Relaxed point defects in HfTaMn4 (P-6m2)

Each is one defect in a periodic cell, named by the atoms that it adds and removes. Nearby atoms may have rearranged, and its site needn't be the most stable one. Unless it was free, the lattice is the bulk crystal's, which may come from another functional.

One Mn vacancy (Hf8Mn31Ta8, net moment 3.5 μB), relaxed in r2SCAN:
47
Lattice="5.1224 0 8.1051 5.1224 0 -8.1051 -5.1224 8.671 0" pbc="T T T"
Hf 5.122 0.068 -6.596
Hf 2.531 4.39 -6.563
Ta 5.122 2.811 -5.453
Ta 2.549 7.166 -5.469
Mn 3.855 0.689 -4.052
Mn 6.39 0.689 -4.052
Mn 2.561 2.932 -4.053
Mn 1.29 5.02 -4.052
Mn 3.833 5.02 -4.053
Mn 0 7.258 -4.046
Ta 5.122 2.846 -2.619
Ta 2.573 7.166 -2.637
Mn 2.569 1.444 -2.033
Mn 7.676 1.444 -2.033
Mn 0 5.762 -2.02
Mn 5.122 5.782 -2.025
Hf 5.122 0.065 -1.51
Hf 2.591 4.39 -1.542
Mn 3.858 2.215 0
Mn 6.387 2.215 0
Mn -1.243 2.315 0
Mn 1.243 2.315 0
Mn 5.122 4.278 0
Mn -3.815 6.536 0
Mn -1.299 6.525 0
Mn 1.299 6.525 0
Mn 3.815 6.536 0
Mn -2.571 8.624 0
Mn 2.571 8.624 0
Hf 5.122 0.065 1.51
Hf 2.591 4.39 1.542
Mn 2.569 1.444 2.033
Mn 7.676 1.444 2.033
Mn 0 5.762 2.02
Mn 5.122 5.782 2.025
Ta 5.122 2.846 2.619
Ta 2.573 7.166 2.637
Mn 0 7.258 4.046
Mn 3.855 0.689 4.052
Mn 6.39 0.689 4.052
Mn 2.561 2.932 4.053
Mn 1.29 5.02 4.052
Mn 3.833 5.02 4.053
Ta 5.122 2.811 5.453
Ta 2.549 7.166 5.469
Hf 5.122 0.068 6.596
Hf 2.531 4.39 6.563

One Hf vacancy (Hf7Mn32Ta8, net moment 2 μB), relaxed in r2SCAN:
47
Lattice="5.1224 0 8.1051 5.1224 0 -8.1051 -5.1224 8.671 0" pbc="T T T"
Hf 2.573 4.366 -6.568
Mn -0.001 8.633 -6.542
Ta 5.122 2.773 -5.458
Mn 3.855 0.566 -4.046
Mn 6.389 0.566 -4.046
Mn 2.568 2.891 -4.028
Mn 3.829 4.99 -4.027
Mn 1.29 5.065 -4.03
Ta 5.122 2.781 -2.629
Ta 2.619 7.133 -2.596
Mn 2.55 1.401 -2.011
Mn 7.693 1.401 -2.011
Mn -0.001 5.771 -2.043
Mn 5.122 5.754 -2.009
Hf 2.571 4.369 -1.485
Hf -0.001 8.663 -1.514
Mn -1.258 2.194 0.028
Mn 1.256 2.194 0.028
Mn 3.863 2.171 0.013
Mn 6.38 2.171 0.013
Mn 5.122 4.249 0.023
Mn -0.001 4.253 -0.001
Mn -3.822 6.54 0.044
Mn -1.301 6.519 0.02
Mn 1.299 6.519 0.02
Mn 3.82 6.54 0.044
Mn -2.565 8.574 0.025
Mn 2.563 8.574 0.025
Hf 5.122 0.015 1.518
Hf 2.548 4.366 1.537
Mn 2.531 1.392 2.041
Mn 7.712 1.392 2.041
Mn -0.001 5.724 2.053
Mn 5.122 5.769 2.075
Ta -2.513 7.126 2.624
Ta 2.511 7.126 2.624
Ta 5.122 2.802 2.664
Mn 3.856 0.652 4.068
Mn 6.388 0.652 4.068
Mn 2.553 2.891 4.077
Mn 1.292 4.99 4.078
Mn 3.831 5.065 4.075
Mn -0.001 7.23 4.058
Ta 5.122 2.806 5.481
Ta 2.502 7.133 5.509
Hf 5.122 0.011 6.644
Hf 2.55 4.369 6.62

One Ta vacancy (Hf8Mn32Ta7), relaxed in r2SCAN:
47
Lattice="5.1224 0 8.1051 5.1224 0 -8.1051 -5.1224 8.671 0" pbc="T T T"
Hf 5.121 0.107 -6.606
Hf 2.537 4.418 -6.604
Mn 3.855 0.711 -4.088
Mn 6.388 0.711 -4.088
Mn 2.573 2.957 -4.088
Mn 1.29 5.048 -4.091
Mn 3.832 5.038 -4.094
Mn -0.001 7.28 -4.073
Ta 5.121 2.842 -2.686
Ta 2.572 7.193 -2.675
Mn 2.557 1.461 -2.076
Mn 7.686 1.461 -2.076
Mn 5.121 5.804 -2.055
Mn -0.001 5.776 -2.045
Hf 2.605 4.413 -1.577
Hf 5.121 0.08 -1.545
Mn 3.86 2.248 -0.066
Mn 6.383 2.248 -0.066
Mn -1.259 2.331 -0.079
Mn 1.257 2.331 -0.079
Mn 5.121 4.312 -0.003
Mn -1.299 6.546 -0.033
Mn 1.297 6.546 -0.033
Mn -3.818 6.568 -0.026
Mn 3.816 6.568 -0.026
Mn -2.572 8.647 -0.039
Mn 2.57 8.647 -0.039
Hf 5.121 0.107 1.478
Hf 2.584 4.418 1.501
Mn 2.57 1.472 1.998
Mn 7.673 1.472 1.998
Mn 5.121 5.822 1.995
Mn -0.001 5.859 2.01
Mn -0.001 2.916 2.514
Ta 5.121 2.892 2.58
Ta -2.584 7.195 2.595
Ta 2.582 7.195 2.595
Mn 3.853 0.721 4.021
Mn 6.39 0.721 4.021
Mn 2.547 2.957 4.018
Mn 1.288 5.038 4.011
Mn 3.831 5.048 4.015
Mn -0.001 7.299 4.039
Ta 5.121 2.841 5.405
Ta 2.549 7.193 5.43
Hf 2.516 4.413 6.529
Hf 5.121 0.09 6.577
